Relaxed structures: Imma Zn2SnO4(001) [spinel (100)] on P42/mnm TiO2(110)

1 cell of Zn2SnO4(001) on 2 of TiO2(110), with [100] along [001]; the film is strained by +4.0% and −1.2% in the plane and −1.7% along its normal. The learned potential PET-MAD placed the film on the substrate, for up to three pairs of terminations. DFT then relaxed up to 6 Å on each side of the interface, with the rest of the substrate held and the rest of the film rigid, and the same atoms of each slab alone.

The interface (96 O, 12 Sn, 24 Ti and 24 Zn atoms), relaxed in r2SCAN+rVV10:
156
Lattice="5.9148 0 0 0 6.4877 0 0 0 60.48" pbc="T T F"
O 0.01 6.484 7.939
O 2.968 6.484 7.939
Ti 1.497 0.003 9
Ti 4.454 0.003 9
O 1.484 2.026 9.066
O 4.441 2.026 9.066
O 1.485 4.46 9.072
O 4.442 4.46 9.072
Ti 0.004 3.245 9.394
Ti 2.961 3.245 9.394
O 0 0.003 10.477
O 2.958 0.003 10.477
O 0 3.242 11.191
O 2.957 3.242 11.191
Ti 0.012 6.487 12.329
Ti 2.969 6.487 12.329
O 1.478 1.298 12.438
O 4.436 1.298 12.438
O 1.478 5.187 12.438
O 4.435 5.187 12.438
Ti 1.478 3.243 12.55
Ti 4.436 3.243 12.55
O 0 3.244 13.725
O 2.957 3.244 13.725
O 0 0 14.43
O 2.957 0 14.43
Ti 1.479 0 15.699
Ti 4.436 0 15.699
O 1.479 1.974 15.699
O 4.436 1.974 15.699
Ti 0 3.244 15.699
Ti 2.957 3.244 15.699
O 1.479 4.514 15.699
O 4.436 4.514 15.699
O 0 0 16.969
O 2.957 0 16.969
O 0 3.244 17.673
O 2.957 3.244 17.673
Ti 0 0 18.943
Ti 2.957 0 18.943
O 1.479 1.27 18.943
O 4.436 1.27 18.943
Ti 1.479 3.244 18.943
Ti 4.436 3.244 18.943
O 1.479 5.218 18.943
O 4.436 5.218 18.943
O 0 3.244 20.213
O 2.957 3.244 20.213
O 0 0 20.917
O 2.957 0 20.917
Ti 1.468 0 22.1
O 1.472 1.971 22.191
O 4.427 1.973 22.201
Ti 2.899 3.243 22.208
Ti 5.852 3.245 22.196
O 1.467 4.517 22.189
O 4.431 4.515 22.2
Ti 4.313 0.001 22.257
O 2.946 6.486 23.449
O 0.008 0 23.465
O 5.901 3.233 24.165
O 2.929 3.259 24.175
Ti 0.031 0.015 25.238
Ti 1.404 3.283 25.446
Ti 4.349 3.213 25.513
O 4.476 1.243 25.552
O 1.461 5.242 25.627
O 4.475 5.239 25.611
O 1.438 1.232 25.677
Ti 3.012 6.441 25.913
O 2.9 3.19 26.7
O 5.873 3.26 26.682
O 3.169 0.141 27.687
Zn 2.333 1.909 28.124
Zn 5.532 3.572 28.521
Zn 4.739 0.518 29.03
O 3.999 2.358 29.085
O 0.744 2.054 29.196
O 5.782 5.36 29.23
Zn 3.541 3.369 30.568
O 5.081 0.553 31.232
Sn 0.645 2.038 31.222
Sn 0.519 5.415 31.163
O 1.947 0.429 31.251
O 1.889 3.789 31.258
O 5.218 3.679 31.372
Zn 3.508 0.468 32.485
O 0.564 5.277 33.221
O 0.645 2.2 33.259
Zn 5.09 3.716 33.411
Zn 2.022 3.777 33.386
O 3.547 2.232 33.451
O 3.541 5.224 33.463
Zn 0.588 0.486 34.259
O 2.18 0.486 35.477
O 4.912 0.486 35.477
Sn 3.546 2.109 35.478
O 2.179 3.73 35.478
O 4.912 3.731 35.478
Sn 3.546 5.352 35.477
Zn 0.588 3.731 36.696
O 3.545 1.996 37.503
O 3.546 5.464 37.503
Zn 2.067 0.486 37.605
Zn 5.024 0.486 37.605
O 0.588 1.997 37.707
O 0.588 5.464 37.707
Zn 3.545 3.73 38.514
O 1.955 0.487 39.733
O 5.136 0.486 39.733
Sn 0.588 2.108 39.732
O 1.954 3.73 39.732
O 5.137 3.73 39.732
Sn 0.588 5.353 39.733
Zn 3.546 0.487 40.951
O 0.588 2.22 41.758
O 0.588 5.24 41.758
Zn 2.066 3.73 41.86
Zn 5.024 3.73 41.86
O 3.545 2.22 41.962
O 3.546 5.241 41.962
Zn 0.588 0.486 42.769
O 2.18 0.486 43.987
O 4.912 0.486 43.987
Sn 3.546 2.109 43.988
O 2.179 3.73 43.989
O 4.912 3.731 43.989
Sn 3.546 5.352 43.987
Zn 0.588 3.731 45.206
O 3.545 1.996 46.013
O 3.546 5.464 46.013
Zn 2.067 0.486 46.115
Zn 5.024 0.486 46.115
O 0.588 1.997 46.217
O 0.588 5.464 46.217
Zn 3.545 3.73 47.024
O 1.942 0.485 48.213
O 5.148 0.485 48.213
Sn 0.589 2.107 48.243
O 1.945 3.729 48.239
O 5.146 3.728 48.239
Sn 0.589 5.351 48.244
Zn 3.545 0.485 49.386
O 0.582 2.199 50.279
O 3.542 2.216 50.346
O 3.539 5.244 50.346
O 0.586 5.257 50.279
Zn 2.034 3.728 50.384
Zn 5.044 3.73 50.376
Zn 0.588 0.483 51.361
Sn 3.544 2.103 52.347
Sn 3.545 5.356 52.346
O 2.231 0.485 52.533
O 4.856 0.486 52.529
O 2.245 3.73 52.482
O 4.841 3.729 52.478

The strained slab of Imma Zn2SnO4(001) [spinel (100)] alone (48 O, 12 Sn and 24 Zn atoms), relaxed in r2SCAN+rVV10:
84
Lattice="5.9148 0 0 0 6.4877 0 0 0 38.4" pbc="T T F"
O 4.03 2.684 7.303
Zn 5.685 3.603 7.315
O 3.475 5.839 7.532
Zn 1.867 0.29 7.588
Zn 4.594 0.872 7.789
O 0.657 1.805 7.773
O 0.518 5.284 7.771
Zn 3.321 4.081 8.44
O 1.907 0.441 9.84
O 5.089 0.529 9.819
Sn 0.621 2.081 9.829
O 1.926 3.748 9.795
O 5.135 3.706 9.785
Sn 0.495 5.357 9.814
Zn 3.502 0.482 11.049
O 0.582 2.224 11.843
O 0.538 5.24 11.836
Zn 4.991 3.705 11.913
Zn 2.037 3.751 11.931
O 3.518 2.219 12.03
O 3.518 5.231 12.028
Zn 0.566 0.483 12.833
O 2.158 0.483 14.05
O 4.89 0.483 14.05
Sn 3.524 2.105 14.052
O 2.157 3.727 14.052
O 4.89 3.727 14.052
Sn 3.524 5.348 14.05
Zn 0.566 3.727 15.27
O 3.523 1.993 16.076
O 3.524 5.461 16.077
Zn 2.045 0.482 16.178
Zn 5.002 0.483 16.179
O 0.567 1.993 16.28
O 0.566 5.461 16.281
Zn 3.524 3.727 17.088
O 1.933 0.483 18.307
O 5.115 0.483 18.307
Sn 0.567 2.105 18.306
O 1.932 3.727 18.306
O 5.115 3.727 18.305
Sn 0.567 5.349 18.307
Zn 3.524 0.483 19.525
O 0.567 2.217 20.332
O 0.566 5.237 20.331
Zn 2.045 3.727 20.434
Zn 5.002 3.726 20.433
O 3.523 2.217 20.536
O 3.524 5.237 20.535
Zn 0.566 0.483 21.343
O 2.158 0.483 22.56
O 4.89 0.483 22.561
Sn 3.524 2.105 22.562
O 2.157 3.727 22.562
O 4.89 3.727 22.562
Sn 3.524 5.348 22.561
Zn 0.566 3.727 23.78
O 3.523 1.993 24.587
O 3.524 5.461 24.587
Zn 2.045 0.482 24.688
Zn 5.002 0.483 24.689
O 0.567 1.993 24.791
O 0.566 5.461 24.791
Zn 3.524 3.727 25.598
O 1.92 0.482 26.786
O 5.126 0.482 26.786
Sn 0.567 2.104 26.817
O 1.923 3.726 26.812
O 5.124 3.725 26.812
Sn 0.567 5.348 26.817
Zn 3.524 0.482 27.96
O 0.56 2.196 28.852
O 3.521 2.213 28.92
Zn 5.022 3.726 28.95
O 3.517 5.24 28.92
O 0.564 5.254 28.852
Zn 2.012 3.724 28.957
Zn 0.567 0.48 29.935
Sn 3.522 2.1 30.92
Sn 3.523 5.353 30.92
O 2.209 0.482 31.107
O 4.834 0.483 31.102
O 2.223 3.726 31.055
O 4.819 3.725 31.052

The interface (96 O, 12 Sn, 24 Ti and 24 Zn atoms), relaxed in r2SCAN+rVV10:
156
Lattice="5.9148 0 0 0 6.4877 0 0 0 57.6" pbc="T T F"
O 0.01 6.484 6.533
O 2.968 6.484 6.533
Ti 1.497 0.003 7.595
Ti 4.454 0.003 7.595
O 1.484 2.026 7.661
O 4.441 2.026 7.661
O 1.485 4.46 7.667
O 4.442 4.46 7.667
Ti 0.004 3.245 7.989
Ti 2.961 3.245 7.989
O 0 0.003 9.072
O 2.958 0.003 9.072
O 0 3.242 9.786
O 2.957 3.242 9.786
Ti 0.012 6.487 10.924
Ti 2.969 6.487 10.924
O 1.478 1.298 11.033
O 4.436 1.298 11.033
O 1.478 5.187 11.033
O 4.435 5.187 11.033
Ti 1.478 3.243 11.144
Ti 4.436 3.243 11.144
O 0 3.244 12.32
O 2.957 3.244 12.32
O 0 0 13.024
O 2.957 0 13.024
Ti 1.479 0 14.294
Ti 4.436 0 14.294
O 1.479 1.974 14.294
O 4.436 1.974 14.294
Ti 0 3.244 14.294
Ti 2.957 3.244 14.294
O 1.479 4.514 14.294
O 4.436 4.514 14.294
O 0 0 15.564
O 2.957 0 15.564
O 0 3.244 16.268
O 2.957 3.244 16.268
Ti 0 0 17.538
Ti 2.957 0 17.538
O 1.479 1.27 17.538
O 4.436 1.27 17.538
Ti 1.479 3.244 17.538
Ti 4.436 3.244 17.538
O 1.479 5.218 17.538
O 4.436 5.218 17.538
O 0 3.244 18.808
O 2.957 3.244 18.808
O 0 0 19.512
O 2.957 0 19.512
Ti 1.481 0.048 20.706
Ti 4.432 0.048 20.706
O 1.482 1.957 20.771
O 4.434 1.957 20.771
Ti 2.954 3.283 20.844
O 1.484 4.544 20.802
O 4.431 4.544 20.802
Ti 5.912 3.273 20.893
O 0 0.025 22.048
O 2.958 0.035 22.074
O 0 3.205 22.746
O 2.958 3.201 22.748
Ti 0 6.452 23.85
Ti 2.957 6.465 23.893
O 1.483 5.248 24.088
O 4.432 5.248 24.088
O 1.461 1.208 24.203
O 4.454 1.208 24.203
Ti 1.513 3.209 24.178
Ti 4.4 3.209 24.178
O -0.001 3.341 25.289
O 2.957 3.277 25.254
O 1.319 1.976 27.432
O 4.592 1.976 27.431
Sn 5.913 3.619 27.443
O 1.292 5.279 27.388
O 4.619 5.279 27.387
Sn 5.913 0.402 27.618
Zn 2.955 1.976 28.564
O 5.913 3.725 29.474
Zn 1.503 5.207 29.504
Zn 4.407 5.207 29.504
O 2.955 0.249 29.622
O 5.913 0.248 29.599
O 2.954 3.703 29.62
Zn 5.912 2.019 30.501
Sn 2.955 0.358 31.645
O 1.601 1.989 31.673
O 4.309 1.989 31.674
Sn 2.955 3.609 31.652
O 1.597 5.222 31.655
O 4.314 5.222 31.656
Zn 5.913 5.229 32.865
O 2.955 0.475 33.672
O 2.955 3.495 33.672
Zn 1.476 1.985 33.774
Zn 4.434 1.985 33.774
O 5.912 0.475 33.876
O 5.913 3.496 33.876
Zn 2.955 5.229 34.683
Sn 5.913 0.364 35.902
O 1.364 1.986 35.902
O 4.546 1.985 35.902
Sn 5.913 3.607 35.901
O 1.364 5.229 35.901
O 4.547 5.229 35.9
Zn 2.955 1.986 37.12
O 5.912 0.251 37.927
O 5.913 3.719 37.927
Zn 1.476 5.229 38.029
Zn 4.434 5.229 38.029
O 2.955 0.252 38.131
O 2.955 3.719 38.131
Zn 5.912 1.985 38.938
Sn 2.955 0.363 40.156
O 1.589 1.985 40.156
O 4.321 1.985 40.156
Sn 2.955 3.608 40.157
O 1.589 5.229 40.157
O 4.322 5.229 40.157
Zn 5.913 5.229 41.375
O 2.955 0.475 42.182
O 2.955 3.495 42.182
Zn 1.476 1.985 42.284
Zn 4.434 1.985 42.284
O 5.912 0.475 42.386
O 5.913 3.496 42.386
Zn 2.955 5.229 43.193
Sn 5.913 0.364 44.412
O 1.364 1.986 44.412
O 4.546 1.985 44.412
Sn 5.913 3.607 44.411
O 1.364 5.229 44.411
O 4.547 5.229 44.41
Zn 2.955 1.986 45.63
O 5.912 0.251 46.437
O 5.913 3.719 46.437
Zn 1.476 5.229 46.539
Zn 4.434 5.229 46.539
O 2.954 0.241 46.602
O 2.955 3.732 46.601
Zn 5.913 1.984 47.424
Sn 2.955 0.385 48.621
O 1.607 1.983 48.607
O 4.303 1.984 48.606
Sn 2.955 3.584 48.622
O 1.623 5.228 48.706
O 4.286 5.228 48.702
Zn 5.909 5.228 50.063
O 2.948 0.546 50.71
Zn 1.285 1.984 50.726
Zn 4.616 1.984 50.733
O 2.954 3.423 50.711
O 5.909 0.503 50.837
O 5.908 3.464 50.834
Zn 2.943 5.229 51.086

The strained slab of Imma Zn2SnO4(001) [spinel (100)] alone (48 O, 12 Sn and 24 Zn atoms), relaxed in r2SCAN+rVV10:
84
Lattice="5.9148 0 0 0 6.4877 0 0 0 38.4" pbc="T T F"
O 1.311 2.016 7.343
O 4.601 2.016 7.343
O 1.295 5.26 7.386
O 4.617 5.26 7.385
Sn 5.913 0.401 7.523
Sn 5.914 3.631 7.523
Zn 2.956 2.016 8.525
O 5.913 0.293 9.516
O 5.912 3.74 9.516
Zn 1.504 5.26 9.496
Zn 4.404 5.26 9.494
O 2.955 0.303 9.593
O 2.955 3.73 9.593
Zn 5.914 2.017 10.498
Sn 2.957 0.394 11.63
Sn 2.957 3.639 11.63
O 1.599 5.26 11.624
O 4.315 5.26 11.624
O 1.604 2.016 11.652
O 4.309 2.017 11.652
Zn 0 5.261 12.845
O 2.957 0.507 13.652
O 2.957 3.527 13.651
Zn 1.478 2.016 13.753
Zn 4.435 2.017 13.754
O 5.914 0.507 13.856
O 0 3.527 13.856
Zn 2.957 5.261 14.663
Sn 0 0.395 15.882
O 1.366 2.017 15.882
O 4.548 2.017 15.882
Sn 0 3.638 15.881
O 1.366 5.261 15.881
O 4.549 5.261 15.88
Zn 2.957 2.017 17.1
O 5.914 0.283 17.907
O 0 3.751 17.907
Zn 1.478 5.26 18.009
Zn 4.436 5.26 18.008
O 2.957 0.283 18.11
O 2.957 3.751 18.111
Zn -0.001 2.017 18.918
Sn 2.957 0.395 20.136
O 1.591 2.017 20.135
O 4.323 2.017 20.136
Sn 2.957 3.639 20.137
O 1.591 5.26 20.137
O 4.324 5.261 20.137
Zn 0 5.261 21.355
O 2.957 0.507 22.162
O 2.957 3.527 22.162
Zn 1.478 2.016 22.263
Zn 4.435 2.017 22.264
O 5.914 0.507 22.366
O 0 3.527 22.366
Zn 2.957 5.261 23.173
Sn 0 0.395 24.392
O 1.366 2.017 24.392
O 4.548 2.017 24.392
Sn 0 3.638 24.391
O 1.366 5.261 24.391
O 4.549 5.261 24.39
Zn 2.957 2.017 25.61
O 5.914 0.283 26.417
O 0 3.751 26.417
Zn 1.478 5.26 26.519
Zn 4.436 5.26 26.518
O 2.956 0.273 26.582
O 2.956 3.763 26.581
Zn 0 2.016 27.404
Sn 2.957 0.416 28.601
O 1.608 2.014 28.587
O 4.304 2.016 28.586
Sn 2.957 3.615 28.602
O 1.625 5.259 28.685
O 4.288 5.26 28.682
Zn 5.911 5.26 30.043
O 2.95 0.577 30.69
Zn 1.286 2.016 30.706
Zn 4.618 2.015 30.713
O 2.956 3.454 30.691
O 5.911 0.535 30.817
O 5.91 3.496 30.814
Zn 2.944 5.26 31.065
